Relaxed point defects in PtBa3O4 (P-1)

Each is one defect in a periodic cell, named by the atoms that it adds and removes. Nearby atoms may have rearranged, and its site needn't be the most stable one. Unless it was free, the lattice is the bulk crystal's, which may come from another functional.

One O vacancy (Ba48O63Pt16, charge +2), relaxed in r2SCAN:
127
Lattice="8.0246 -7.885 -0.014 -8.0281 -7.8885 -0.014 0 -0.165 -18.8418" pbc="T T T"
O -3.072 -11.006 -17.592
O 1.044 -10.989 -17.571
O 4.972 -10.991 -17.591
O -3.063 -7.05 -17.574
O 1.054 -7.061 -17.565
O 4.962 -7.064 -17.584
O -6.974 -7.046 -17.554
O 1.062 -3.115 -17.559
Ba -1.032 -13.033 -17.508
Ba 3.019 -12.905 -17.5
Ba -1.028 -9.089 -17.516
Ba -1.007 -5.147 -17.496
Ba -1.009 -1.202 -17.502
Ba -5.008 -8.976 -17.443
Ba 3.018 -8.99 -17.423
Ba 3.018 -5.049 -17.431
O -1.012 -11.109 -15.709
O -1.016 -7.192 -15.706
O 7.03 -7.19 -15.704
O -1 -3.226 -15.697
Pt -3.028 -10.994 -15.519
Pt 0.998 -10.996 -15.516
Pt 1.001 -7.055 -15.504
Pt 5.012 -7.053 -15.511
Pt -7.012 -7.024 -15.495
Pt -3.027 -7.024 -15.503
Pt -3.009 -3.11 -15.509
Pt 1.016 -3.106 -15.499
O -5.02 -10.708 -15.352
O -5.019 -6.678 -15.408
O 3.007 -10.875 -15.314
O 3.007 -6.839 -15.325
Ba -1.011 -9.032 -13.697
Ba -0.998 -1.144 -13.682
Ba -1.018 -12.967 -13.637
Ba 3.007 -12.831 -13.606
Ba -0.993 -5.08 -13.624
Ba 3.008 -4.945 -13.559
Ba -5.019 -8.864 -13.54
Ba 3.008 -8.917 -13.546
O 0.974 -14.875 -13.421
O -2.973 -10.959 -13.442
O 0.952 -10.981 -13.426
O -2.986 -6.99 -13.416
O 0.947 -7.037 -13.426
O 5.068 -7.035 -13.434
O -2.961 -3.094 -13.421
O 0.961 -3.071 -13.419
Ba 0.803 -15.033 -10.811
O -0.959 -12.91 -10.83
Ba -3.053 -10.976 -10.803
Ba 0.814 -10.782 -10.813
O -1.001 -8.973 -10.82
O 3.005 -9.047 -10.811
O -5.021 -8.882 -10.808
Ba -2.812 -7.151 -10.792
Ba 1.043 -6.944 -10.803
Ba 4.974 -6.942 -10.798
O -1.046 -5.023 -10.818
O 3.006 -5.022 -10.787
Ba 1.043 -3.088 -10.794
Ba -2.82 -2.889 -10.794
O -0.999 -1.082 -10.805
O 1.024 -14.83 -8.136
Ba -0.996 -12.898 -8.064
O 1.024 -10.951 -8.131
O -2.999 -10.907 -8.111
Ba 2.996 -8.963 -8.071
Ba -5.031 -8.945 -8.069
O 0.987 -6.989 -8.088
O 5.029 -6.99 -8.106
O -3.045 -6.94 -8.139
Ba -0.989 -5.011 -8.054
O -3.04 -3.069 -8.132
O 0.991 -3.02 -8.08
Ba -0.977 -8.962 -7.997
Ba 2.987 -5.011 -8.027
Ba -0.984 -1.067 -7.982
Ba 2.982 -12.893 -7.932
O 2.951 -12.87 -5.462
O -0.952 -12.87 -5.439
O -5.075 -8.917 -5.426
O -0.951 -8.93 -5.429
O 2.955 -8.939 -5.422
O -0.949 -4.984 -5.429
O 2.955 -4.986 -5.414
O -0.948 -1.043 -5.414
Ba -3.018 -11.002 -5.342
Ba -3.003 -7.064 -5.338
Ba 5.006 -7.05 -5.334
Ba -2.996 -3.1 -5.324
Ba 0.987 -14.807 -5.237
Ba 0.993 -10.849 -5.231
Ba 1.005 -6.913 -5.237
Ba 1.011 -2.974 -5.228
O -3.013 -9.122 -3.559
O 5.016 -9.112 -3.556
O -3.013 -5.181 -3.569
O 5.015 -5.179 -3.542
Pt -1.009 -12.851 -3.364
Pt -5.015 -8.9 -3.351
Pt -1.01 -8.908 -3.355
Pt -5.014 -4.966 -3.361
Pt -1.009 -4.965 -3.353
Pt 3.01 -8.918 -3.346
Pt 3.01 -4.964 -3.341
Pt -1.003 -1.022 -3.339
O 1.002 -12.646 -3.183
O -7.024 -8.703 -3.161
O 1.001 -8.706 -3.174
O 1 -4.768 -3.156
Ba 1.006 -14.711 -1.373
Ba -3.028 -10.901 -1.449
Ba 1.004 -10.766 -1.372
Ba -3.016 -6.955 -1.446
Ba 5 -6.954 -1.438
Ba 1.015 -6.829 -1.36
Ba -3.012 -3.005 -1.439
Ba 1.021 -2.886 -1.353
O -1.061 -12.831 -1.301
O -4.962 -8.879 -1.278
O -1.064 -8.889 -1.298
O 3.06 -8.892 -1.269
O 6.969 -8.887 -1.297
O -4.96 -4.941 -1.308
O -1.064 -4.947 -1.29
O 3.061 -4.943 -1.269

One O vacancy (Ba48O63Pt16, charge +1, atomic moments summing to 0.2 μB), relaxed in r2SCAN:
127
Lattice="8.0246 -7.885 -0.014 -8.0281 -7.8885 -0.014 0 -0.165 -18.8418" pbc="T T T"
O -3.07 -11.002 -17.599
O 1.049 -10.994 -17.579
O 4.965 -10.997 -17.599
O -6.977 -7.053 -17.568
O -3.061 -7.056 -17.589
O 1.055 -7.052 -17.572
O 4.961 -7.056 -17.591
O 1.06 -3.11 -17.565
Ba -1.024 -13.048 -17.513
Ba 3.016 -12.915 -17.478
Ba -1.023 -9.107 -17.513
Ba -1.014 -5.161 -17.499
Ba -1.013 -1.219 -17.497
Ba -5.009 -8.974 -17.434
Ba 3.017 -8.979 -17.432
Ba 3.019 -5.039 -17.426
O -1.01 -11.152 -15.709
O -1.008 -7.223 -15.706
O 7.021 -7.222 -15.705
O -1.004 -3.266 -15.695
Pt -3.023 -10.987 -15.523
Pt 1 -10.991 -15.519
Pt -7.024 -7.038 -15.506
Pt -3.016 -7.037 -15.515
Pt 1.003 -7.04 -15.507
Pt 5.011 -7.04 -15.515
Pt -3.013 -3.105 -15.513
Pt 1.009 -3.1 -15.502
O -5.02 -6.743 -15.393
O 3.006 -10.762 -15.343
O -5.021 -10.726 -15.338
O 3.007 -6.813 -15.325
Ba -1.007 -9.029 -13.659
Ba -1.013 -12.968 -13.63
Ba 3.006 -12.818 -13.609
Ba -0.998 -5.082 -13.615
Ba -1.002 -1.143 -13.644
Ba -5.02 -8.868 -13.533
Ba 3.006 -8.887 -13.53
Ba 3.007 -4.936 -13.536
O 0.958 -14.892 -13.441
O -2.965 -10.956 -13.45
O 0.951 -10.966 -13.438
O -2.972 -7.007 -13.437
O 0.946 -7.018 -13.433
O 5.069 -7.016 -13.442
O -2.963 -3.08 -13.434
O 0.953 -3.069 -13.427
Ba 0.867 -14.979 -10.817
O -0.989 -12.906 -10.824
Ba -3.033 -10.953 -10.806
Ba 0.873 -10.827 -10.813
O -1.003 -8.966 -10.814
O 3.004 -8.989 -10.792
O -5.022 -8.94 -10.797
Ba -2.879 -7.092 -10.797
Ba 1.02 -6.961 -10.805
Ba 4.996 -6.959 -10.8
O -1.017 -5.02 -10.809
O 3.006 -5.02 -10.781
Ba 1.022 -3.066 -10.797
Ba -2.883 -2.94 -10.793
O -1 -1.078 -10.799
O 1.009 -14.848 -8.101
Ba -0.993 -12.896 -8.064
O -3.004 -10.913 -8.1
O 1.011 -10.931 -8.095
Ba -5.033 -8.952 -8.069
Ba 2.995 -8.958 -8.067
O -3.023 -6.962 -8.105
O 0.995 -6.982 -8.074
O 5.022 -6.98 -8.095
O -3.021 -3.047 -8.098
O 0.996 -3.027 -8.067
Ba 2.986 -12.895 -7.99
Ba -0.986 -8.957 -8.022
Ba -0.991 -5.01 -8.05
Ba 2.99 -5.008 -8.038
Ba -0.986 -1.068 -8.007
O -0.954 -12.87 -5.439
O 2.955 -12.871 -5.45
O -5.072 -8.923 -5.425
O -0.951 -8.928 -5.429
O 2.955 -8.932 -5.423
O -0.948 -4.983 -5.426
O 2.956 -4.984 -5.413
O -0.95 -1.041 -5.415
Ba 0.992 -14.803 -5.255
Ba -3.014 -11.005 -5.348
Ba -3.004 -7.064 -5.34
Ba 5.01 -7.054 -5.34
Ba -2.999 -3.108 -5.33
Ba 0.997 -10.854 -5.249
Ba 1.002 -6.911 -5.248
Ba 1.007 -2.971 -5.241
O -3.011 -9.138 -3.551
O 5.015 -9.126 -3.547
O -3.011 -5.191 -3.55
O 5.015 -5.192 -3.538
Pt -1.01 -12.847 -3.367
Pt -5.013 -8.903 -3.354
Pt -1.009 -8.906 -3.358
Pt 3.01 -8.909 -3.351
Pt -5.013 -4.964 -3.357
Pt -1.007 -4.963 -3.354
Pt 3.011 -4.962 -3.343
Pt -1.005 -1.019 -3.343
O 1.002 -12.647 -3.183
O -7.023 -8.705 -3.17
O 1.001 -8.702 -3.173
O 1.002 -4.761 -3.161
Ba -3.024 -10.903 -1.451
Ba 1.009 -14.714 -1.382
Ba 1.009 -10.767 -1.375
Ba -3.02 -6.96 -1.446
Ba 5.003 -6.958 -1.444
Ba 1.015 -6.826 -1.368
Ba -3.017 -3.011 -1.439
Ba 1.019 -2.882 -1.361
O -1.061 -12.831 -1.303
O -4.964 -8.882 -1.277
O -1.062 -8.887 -1.297
O 3.06 -8.886 -1.275
O 6.969 -8.885 -1.296
O -4.963 -4.942 -1.29
O -1.06 -4.945 -1.289
O 3.061 -4.941 -1.268

One Ba vacancy (Ba47O64Pt16, charge -2), loosely relaxed in r2SCAN:
127
Lattice="8.0246 -7.885 -0.014 -8.0281 -7.8885 -0.014 0 -0.165 -18.8418" pbc="T T T"
O -3.057 -7.045 -17.7
O -3.081 -11.004 -17.592
O 1.062 -10.994 -17.602
O 4.971 -10.99 -17.59
O 1.071 -7.05 -17.589
O 4.955 -7.059 -17.606
O -6.98 -7.048 -17.588
O 1.067 -3.099 -17.579
Ba -1.02 -13.077 -17.499
Ba -1.019 -9.138 -17.511
Ba -1.004 -5.187 -17.49
Ba -1.003 -1.253 -17.464
Ba 3.017 -12.921 -17.427
Ba -5.006 -8.964 -17.419
Ba 3.011 -8.989 -17.397
Ba 3.011 -5.034 -17.403
O -1.01 -11.183 -15.73
O -1 -7.291 -15.715
O 7.017 -7.272 -15.683
Pt -3.009 -7.02 -15.598
O -0.993 -3.364 -15.638
Pt 1.001 -14.908 -15.531
Pt -3.025 -10.976 -15.506
Pt 1.001 -10.977 -15.518
Pt 5.024 -10.961 -15.512
Pt 1.004 -7.024 -15.517
Pt 5.007 -7.027 -15.516
Pt 1.021 -3.075 -15.492
O 3.011 -10.801 -15.28
O -5.013 -10.635 -15.296
O -5.017 -6.807 -15.335
O 3.006 -6.78 -15.291
Ba -0.999 -12.955 -13.578
O -2.94 -7 -13.579
O 0.963 -14.883 -13.463
Ba 3.059 -12.866 -13.462
O 0.941 -10.958 -13.465
Ba -1.033 -8.982 -13.546
Ba 2.999 -8.89 -13.492
O 0.942 -7.006 -13.451
O 5.067 -7.006 -13.457
Ba -1.045 -5.114 -13.507
Ba 2.996 -4.9 -13.476
Ba -0.984 -1.138 -13.543
O -2.956 -10.946 -13.444
Ba -4.94 -8.803 -13.421
O -2.95 -3.055 -13.435
O 0.957 -3.059 -13.441
O -1.032 -12.914 -10.835
O 2.841 -12.762 -10.785
Ba 0.989 -10.928 -10.799
Ba -2.999 -10.772 -10.798
O -5.181 -9.093 -10.768
O -0.855 -9.095 -10.818
O 3.015 -8.931 -10.803
O 6.997 -8.935 -10.819
Ba -6.938 -6.978 -10.804
Ba 0.837 -6.982 -10.809
Ba 5.023 -6.978 -10.791
O 3.03 -5.03 -10.792
O -0.86 -4.863 -10.799
Ba -3 -3.178 -10.795
Ba 0.993 -3.031 -10.778
Ba -0.985 -12.878 -8.136
O -3.011 -10.911 -8.089
Ba 2.97 -8.971 -8.141
Ba -4.95 -8.877 -8.142
Ba -1.083 -8.869 -8.146
O -7.028 -6.979 -8.062
O 0.992 -6.979 -8.064
O 5.012 -6.977 -8.07
Ba -4.95 -5.079 -8.144
Ba -1.076 -5.081 -8.143
Ba 2.974 -4.987 -8.126
O -3.01 -3.038 -8.094
Ba -0.98 -1.077 -8.122
O 0.989 -10.919 -8.018
O 0.983 -3.043 -7.997
O -3.017 -6.975 -7.757
O -0.965 -12.888 -5.46
Ba -3.017 -10.997 -5.376
O -5.05 -8.938 -5.436
O -0.981 -8.938 -5.45
O 2.953 -8.937 -5.436
Ba 5.013 -7.049 -5.387
O -5.042 -5.016 -5.432
O -0.985 -5.012 -5.44
O 2.961 -5.002 -5.435
Ba -3.015 -3.067 -5.374
O -0.954 -1.05 -5.432
Ba 1.003 -14.809 -5.327
Ba 0.994 -10.864 -5.333
Ba 0.987 -6.924 -5.317
Ba 1.003 -2.979 -5.314
Ba -3.011 -6.992 -5.228
O 5.013 -9.089 -3.56
O -3.014 -9.223 -3.462
O 5.013 -5.216 -3.526
Pt -1.006 -12.878 -3.39
Pt -5.017 -8.925 -3.368
Pt -1.011 -8.926 -3.378
Pt 3 -8.921 -3.366
Pt -5.028 -5.031 -3.363
Pt -0.995 -5.032 -3.369
Pt 3.003 -4.992 -3.367
Pt -0.999 -1.034 -3.36
O -3.012 -4.767 -3.332
O 1 -12.634 -3.238
O -7.024 -8.694 -3.203
O 0.996 -8.692 -3.208
O 0.999 -4.739 -3.222
Ba 5.001 -6.971 -1.457
Ba -3.021 -6.938 -1.459
Ba 1.007 -14.718 -1.401
Ba -3.027 -10.931 -1.441
Ba 1.009 -10.78 -1.403
Ba 1.017 -6.833 -1.385
Ba -3.019 -2.982 -1.419
Ba 1.02 -2.889 -1.383
O -1.054 -12.851 -1.311
O -4.975 -8.892 -1.282
O -1.052 -8.905 -1.305
O 3.042 -8.893 -1.276
O 6.982 -8.896 -1.297
O -5.002 -4.968 -1.276
O -1.021 -4.973 -1.294
O 3.048 -4.958 -1.276

One Pt vacancy (Ba48O64Pt15, charge -2), loosely relaxed in r2SCAN:
127
Lattice="8.0246 -7.885 -0.014 -8.0281 -7.8885 -0.014 0 -0.165 -18.8418" pbc="T T T"
O -6.99 -7.034 -18.005
O -3.073 -10.963 -17.598
O 1.045 -10.953 -17.587
O 4.941 -11.026 -17.599
O 4.98 -7.072 -17.62
O -3.035 -7.029 -17.595
O 1.052 -7.036 -17.568
O 1.058 -3.15 -17.565
Ba -0.903 -13.147 -17.489
Ba -1.047 -9.103 -17.474
Ba 7.113 -8.903 -17.485
Ba 2.909 -13.045 -17.419
Ba 3.036 -9.005 -17.396
Ba -5.118 -8.865 -17.416
Ba -1.037 -5.104 -17.429
Ba 3.057 -5.034 -17.41
O -1.009 -11.249 -15.68
O -0.999 -2.964 -15.727
O -0.977 -7.266 -15.64
O 7.001 -7.083 -15.569
Pt -3.016 -10.971 -15.524
Pt 0.99 -10.948 -15.524
Pt 5.025 -7.057 -15.536
O -4.994 -6.968 -15.485
Pt -3.009 -6.997 -15.508
Pt 1.009 -7.028 -15.503
Pt -3.011 -3.127 -15.513
Pt 1.009 -3.148 -15.504
O -5.026 -10.706 -15.367
O 2.997 -6.794 -15.354
O 3.002 -10.942 -15.28
Ba -0.905 -13.087 -13.663
Ba 2.922 -13.008 -13.592
Ba -1.035 -9.033 -13.619
Ba 3.023 -8.929 -13.573
Ba -5.116 -8.797 -13.573
Ba -1.022 -5.061 -13.616
Ba -0.914 -1.022 -13.643
O -2.956 -10.978 -13.453
O 0.939 -10.945 -13.458
O 5.046 -7.038 -13.453
Ba 3.04 -4.946 -13.54
O -2.986 -6.994 -13.431
O 0.956 -7.013 -13.427
O -2.945 -3.078 -13.442
O 0.959 -3.109 -13.432
O 0.969 -14.91 -13.086
O -1.031 -12.896 -10.756
Ba 0.991 -10.962 -10.849
Ba -2.997 -10.934 -10.844
O -1.001 -8.96 -10.804
O 3.001 -8.962 -10.809
Ba -3.027 -6.993 -10.818
Ba 0.994 -6.989 -10.828
Ba 5.055 -6.988 -10.821
O -0.996 -5.023 -10.807
O 3.001 -5.022 -10.78
Ba -3.001 -3.045 -10.841
Ba 0.988 -3.013 -10.817
Ba 0.986 -14.87 -10.662
O -4.989 -8.978 -10.744
O 6.992 -8.981 -10.743
O -4.994 -5.005 -10.746
Ba -1.007 -12.88 -8.066
Ba 3.009 -12.875 -8.07
O -3.01 -10.91 -8.053
O 1.001 -10.902 -8.087
Ba -5.022 -8.97 -8.063
Ba -0.996 -8.945 -8.104
Ba 3.003 -8.947 -8.112
O -3.004 -6.968 -8.073
O 5.008 -6.972 -8.069
Ba -1.003 -5.012 -8.087
Ba 3.009 -5.013 -8.095
O 1.001 -3.034 -8.072
O 1.001 -6.969 -8.038
O -3.008 -3.027 -8.036
Ba -1.003 -1.081 -8.045
O 1.004 -14.846 -7.888
O -0.979 -12.829 -5.447
O 2.985 -12.827 -5.443
O -5.044 -8.908 -5.441
O -0.987 -8.885 -5.442
O 2.994 -8.886 -5.433
O -0.977 -4.961 -5.423
O 2.98 -4.962 -5.428
O -0.978 -1.019 -5.429
Ba 1.002 -14.806 -5.275
Ba -3.015 -10.962 -5.323
Ba 1.003 -10.804 -5.31
Ba -3.023 -7.03 -5.336
Ba 5.025 -7.031 -5.335
Ba -3.008 -3.076 -5.303
Ba 1.003 -3.044 -5.308
Ba 1.002 -6.916 -5.247
O -3.012 -5.206 -3.488
O 5.017 -5.192 -3.509
Pt -1.013 -12.793 -3.374
Pt 3.016 -12.79 -3.37
O 1.001 -12.524 -3.365
O -3.019 -9.114 -3.435
O 5.024 -9.112 -3.43
Pt -5.031 -8.868 -3.369
Pt -1.019 -8.854 -3.364
Pt 3.023 -8.853 -3.355
Pt 7.036 -8.865 -3.372
O 1.004 -1.288 -3.389
Pt -1.02 -4.905 -3.343
Pt 3.024 -4.906 -3.349
O 1.003 -8.777 -3.203
O 1.003 -5.031 -3.142
Ba 1.016 -14.766 -1.591
Ba -3.023 -10.887 -1.387
Ba 1.013 -10.803 -1.375
Ba -3.046 -6.953 -1.404
Ba 5.028 -6.951 -1.429
Ba -3.023 -3.007 -1.369
Ba 1.015 -2.982 -1.351
O -1.04 -12.793 -1.317
O 3.038 -12.788 -1.305
O -5.016 -8.88 -1.303
O -1.051 -8.863 -1.297
O 3.055 -8.862 -1.272
O 7.02 -8.879 -1.314
Ba 1.013 -6.901 -1.328
O -1.06 -4.927 -1.269
O 3.07 -4.928 -1.277

One interstitial O atom (Ba48O65Pt16, charge -2), relaxed in r2SCAN:
129
Lattice="8.0246 -7.885 -0.014 -8.0281 -7.8885 -0.014 0 -0.165 -18.8418" pbc="T T T"
O -3.063 -11.005 -17.607
O 1.038 -10.998 -17.587
O 4.945 -10.999 -17.628
O -6.979 -7.051 -17.598
O -3.071 -7.073 -17.614
O 1.05 -7.067 -17.593
O 4.959 -7.056 -17.62
O 1.062 -3.112 -17.595
Ba -1.025 -13.049 -17.498
Ba -1.025 -9.142 -17.494
Ba -1.023 -5.189 -17.495
Ba -1.018 -1.197 -17.492
Ba 3.013 -12.918 -17.433
Ba -5.025 -8.988 -17.427
Ba 3.018 -8.983 -17.426
Ba 3.008 -5.034 -17.421
O -1.012 -3.233 -15.801
O -1.012 -7.266 -15.713
O 7.014 -7.19 -15.686
O -1.014 -11.232 -15.619
Pt 1.009 -14.912 -15.538
Pt -3.028 -10.979 -15.52
Pt 0.999 -10.976 -15.512
Pt -3.027 -7.077 -15.531
Pt 1.003 -7.076 -15.523
Pt 4.992 -7.024 -15.533
Pt -3.009 -3.11 -15.527
Pt 0.986 -3.112 -15.52
O -5.034 -10.752 -15.34
O 3.006 -10.747 -15.347
O -5.019 -6.782 -15.344
O 2.995 -6.784 -15.342
Ba -1.01 -12.989 -13.568
Ba -1.013 -9.038 -13.573
Ba 7.016 -8.99 -13.598
Ba -1.013 -5.124 -13.62
O 0.979 -14.867 -13.481
Ba 3.024 -12.82 -13.51
O -2.986 -10.962 -13.457
Ba -5.049 -8.892 -13.507
Ba 3.026 -8.891 -13.508
O -2.992 -7.065 -13.474
O 0.967 -7.062 -13.464
O 5.024 -6.977 -13.478
Ba 2.976 -4.936 -13.499
O -2.94 -3.08 -13.469
O 0.916 -3.082 -13.462
O 0.961 -10.959 -13.447
O 7.016 -8.553 -11.069
O -1.014 -5.419 -11.079
Ba 0.991 -14.859 -10.808
O 3.015 -12.9 -10.82
O -1.011 -12.832 -10.826
Ba -3.022 -10.93 -10.781
Ba 0.999 -10.934 -10.784
O -5.042 -8.974 -10.817
O -1.007 -9.033 -10.82
O 3.01 -8.972 -10.82
Ba -3.015 -7.006 -10.798
Ba 0.988 -7.002 -10.798
Ba 5.008 -6.974 -10.788
O 2.983 -5.011 -10.807
Ba -2.985 -3.047 -10.757
Ba 0.97 -3.048 -10.771
O -0.999 -3.052 -9.404
Ba -0.999 -12.911 -8.105
Ba 2.977 -12.91 -8.088
O -2.946 -10.92 -8.084
O 0.924 -10.92 -8.056
Ba -5.026 -8.938 -8.085
Ba -1.003 -8.944 -8.092
Ba 2.976 -8.936 -8.092
O -3.001 -6.971 -8.061
O 5.026 -6.98 -8.056
Ba -1.001 -5.029 -8.063
Ba 2.995 -5.029 -8.078
Ba -0.999 -1.062 -8.075
O 0.977 -14.875 -8.048
O 0.975 -6.971 -8.035
O 4.579 -10.918 -7.851
O 1.415 -3.033 -7.789
O -0.963 -12.87 -5.435
O 2.954 -12.908 -5.403
Ba -3.038 -11.011 -5.393
O -5.062 -8.889 -5.4
O -0.967 -8.944 -5.43
O 2.946 -8.894 -5.401
Ba 5.018 -7.071 -5.36
Ba -3.007 -7.048 -5.359
O -0.972 -4.967 -5.395
O 2.964 -5.033 -5.389
O -0.961 -1.055 -5.395
Ba 0.986 -14.813 -5.301
Ba 1.01 -10.854 -5.315
Ba 0.978 -6.905 -5.284
Ba -3.041 -3.105 -5.313
Ba 1.03 -2.977 -5.257
O -3.019 -9.166 -3.555
O 5.013 -5.185 -3.557
O -3.019 -5.241 -3.465
Pt -1.014 -12.86 -3.368
O 5.007 -9.11 -3.446
Pt -1.022 -8.924 -3.364
Pt -5.014 -8.895 -3.344
Pt 2.992 -8.894 -3.345
Pt -5.026 -4.979 -3.333
Pt -1.015 -4.958 -3.338
Pt 3.011 -4.983 -3.333
Pt -1 -1.011 -3.337
O 0.993 -12.602 -3.234
O -7.023 -8.699 -3.15
O 0.986 -8.698 -3.203
O 0.999 -4.82 -3.131
Ba -3.031 -10.919 -1.46
Ba 4.997 -6.972 -1.457
Ba 1.006 -14.701 -1.392
Ba 1.005 -10.77 -1.388
Ba -3.025 -6.982 -1.432
Ba 1.002 -6.845 -1.369
Ba -3.027 -3.031 -1.437
Ba 1.009 -2.892 -1.373
O -1.06 -12.841 -1.296
O -4.968 -8.901 -1.256
O -1.068 -8.908 -1.29
O 3.036 -8.89 -1.258
O 6.975 -8.88 -1.28
O -1.063 -4.953 -1.265
O -4.987 -4.939 -1.248
O 3.059 -4.949 -1.248

One interstitial Pt atom (Ba48O64Pt17, charge +2), relaxed in r2SCAN:
129
Lattice="8.0246 -7.885 -0.014 -8.0281 -7.8885 -0.014 0 -0.165 -18.8418" pbc="T T T"
O 0.964 -14.966 -17.612
O -3.006 -11.049 -17.608
O 1.039 -10.986 -17.608
O 1.048 -7.059 -17.605
O -3.011 -7.001 -17.611
O 4.99 -6.957 -17.569
Ba -0.971 -5.187 -17.567
O -3.068 -3.195 -17.563
O 0.992 -3.081 -17.584
Ba -0.969 -12.879 -17.548
Ba -5.006 -9.026 -17.522
Ba -1.022 -9.032 -17.521
Ba -5.063 -5.13 -17.503
Ba 2.97 -5.029 -17.492
Ba 2.962 -9.02 -17.404
Ba -0.962 -1.144 -17.405
O -1.009 -3.395 -15.702
Pt 1.008 -14.868 -15.554
O -1.006 -14.603 -15.556
O -5.018 -10.846 -15.599
O -1.014 -7.263 -15.566
O -5.009 -7.181 -15.613
Pt 5.022 -6.973 -15.585
Pt -3.01 -3.174 -15.581
Pt -3.007 -11.089 -15.541
Pt 0.982 -11.071 -15.547
O -1.016 -10.758 -15.513
Pt -3.004 -6.924 -15.545
Pt 0.981 -6.942 -15.549
Pt 1.001 -3.151 -15.523
O 2.994 -10.909 -15.319
O 3 -7.05 -15.307
Pt 5.065 -9.018 -14.142
Ba -4.888 -8.991 -13.606
Ba -1.128 -8.985 -13.556
Ba -0.998 -5.074 -13.552
O 1.101 -14.752 -13.469
Ba -1.003 -12.889 -13.532
O 0.904 -11.103 -13.461
O -3.024 -11.009 -13.462
O 5.085 -7.094 -13.516
O -3.013 -6.971 -13.464
O 0.89 -6.873 -13.462
Ba -5.019 -5.054 -13.534
Ba 3.004 -5.034 -13.532
O -2.923 -3.054 -13.515
Ba 2.366 -8.978 -13.366
O 1.078 -3.219 -13.439
Ba -0.305 -1.078 -13.291
O -5.052 -8.962 -10.87
O -1.039 -12.934 -10.791
O 3.055 -12.857 -10.815
Ba -3.015 -10.956 -10.764
Ba 5.024 -10.871 -10.785
O -0.973 -8.959 -10.829
O 2.924 -8.948 -10.764
Ba -3.009 -6.964 -10.766
Ba 5.023 -7.046 -10.765
O 3.055 -5.054 -10.799
O -1.043 -4.98 -10.795
Ba 0.948 -10.978 -10.706
Ba -6.953 -6.927 -10.69
Ba 0.943 -6.939 -10.705
Ba 1.073 -3.113 -10.686
O -0.887 -1.063 -10.743
O 1.024 -14.825 -8.071
O -3.019 -10.899 -8.087
O 0.988 -10.914 -8.069
O 5.018 -10.872 -8.109
O -3.016 -6.961 -8.086
O 5.017 -6.984 -8.093
O 0.986 -6.938 -8.067
O 1.025 -3.027 -8.054
Ba -1.023 -12.91 -8.044
Ba -5.007 -8.949 -8.05
Ba -1.017 -8.948 -8.049
Ba 2.99 -8.946 -8.045
Ba -4.994 -4.979 -8.028
Ba -1.021 -4.985 -8.034
Ba 3.028 -5.03 -8.025
Ba -0.98 -1.064 -8.026
O -1.01 -12.822 -5.438
O 3.001 -12.803 -5.433
O -5.032 -8.872 -5.443
O -1.001 -8.871 -5.44
O 3.001 -8.87 -5.404
O 7.032 -8.867 -5.397
O -0.998 -4.921 -5.434
O 3.006 -4.935 -5.417
Ba -3.014 -10.925 -5.322
Ba 0.992 -10.912 -5.307
Ba -7.021 -6.966 -5.296
Ba -3.013 -6.979 -5.32
Ba 0.996 -6.965 -5.297
Ba 5.015 -6.989 -5.3
Ba -3.01 -3.024 -5.301
Ba 1.008 -3.024 -5.289
O 0.998 -13.02 -3.367
Pt -1.013 -12.764 -3.373
Pt 3.006 -12.757 -3.37
O -3.015 -9.078 -3.426
O 1.001 -9.073 -3.374
O 5.014 -9.081 -3.393
Pt -5.022 -8.818 -3.374
Pt -1.009 -8.814 -3.372
O 5.011 -5.153 -3.383
O -3.011 -5.124 -3.419
Pt -1.004 -4.868 -3.37
Pt 3.006 -4.874 -3.353
Pt 3.01 -8.817 -3.338
Pt 7.018 -8.817 -3.331
O 1 -5.138 -3.344
O 1 -1.197 -3.336
Ba -3.018 -10.887 -1.463
Ba 1.012 -10.887 -1.453
Ba -3.019 -6.936 -1.462
Ba -7.037 -6.962 -1.433
Ba 1.016 -6.965 -1.442
Ba 5.01 -6.939 -1.423
Ba -3.018 -2.999 -1.424
Ba 0.993 -3.003 -1.419
O -1.011 -12.785 -1.307
O 3.009 -12.798 -1.292
O -5.01 -8.845 -1.309
O -1.017 -8.845 -1.306
O -1.014 -4.902 -1.309
O 3.01 -4.896 -1.276
O 3.019 -8.851 -1.247
O 7.004 -8.85 -1.237
